Relaxed crystal structures

Co7O10 (C2/m), relaxed in r2SCAN+rVV10:
{"group": "C2/m", "cell": {"a": 4.836, "b": 13.962, "c": 4.918, "beta": 106.38}, "sites": [["Co", "2a", 0, 0, 0], ["Co", "4g", 0, 0.2015, 0], ["Co", "4g", 0, 0.4007, 0], ["Co", "4h", 0, 0.1134, 0.5], ["O", "4i", 0.743, 0, 0.2244], ["O", "8j", 0.2182, 0.1005, 0.2086], ["O", "8j", 0.7287, 0.1962, 0.2095]]}

Co3O4 (P2/m), relaxed in r2SCAN+rVV10:
{"group": "P2/m", "cell": {"a": 4.803, "b": 2.835, "c": 4.989, "beta": 106.09}, "sites": [["Co", "1a", 0, 0, 0], ["Co", "1e", 0.5, 0.5, 0], ["Co", "1f", 0, 0.5, 0.5], ["O", "2m", 0.7357, 0, 0.2161], ["O", "2n", 0.2164, 0.5, 0.2083]]}

Co7O12 (R-3), relaxed in r2SCAN+rVV10:
{"group": "R-3", "cell": {"a": 4.713, "c": 25.494}, "sites": [["Co", "3a", 0, 0, 0], ["Co", "6c", 0, 0, 0.2571], ["Co", "6c", 0, 0, 0.4166], ["Co", "6c", 0, 0, 0.1591], ["O", "18f", 0.3391, 0.9891, 0.0432], ["O", "18f", 0.6635, 0.0235, 0.1248]]}

CoO2 (P-31m), relaxed in r2SCAN+rVV10:
{"group": "P-31m", "cell": {"a": 4.662, "c": 3.963}, "sites": [["Co", "1a", 0, 0, 0], ["Co", "2d", "1/3", "2/3", 0.5], ["O", "6k", 0.3438, 0, 0.2469]]}

Co3O4 (Cmmm), relaxed in r2SCAN+U+rVV10:
{"group": "Cmmm", "cell": {"a": 5.941, "b": 7.939, "c": 2.887}, "sites": [["Co", "2a", 0, 0, 0], ["Co", "4f", 0.25, 0.25, 0.5], ["O", "4h", 0.2097, 0, 0.5], ["O", "4i", 0, 0.2384, 0]]}
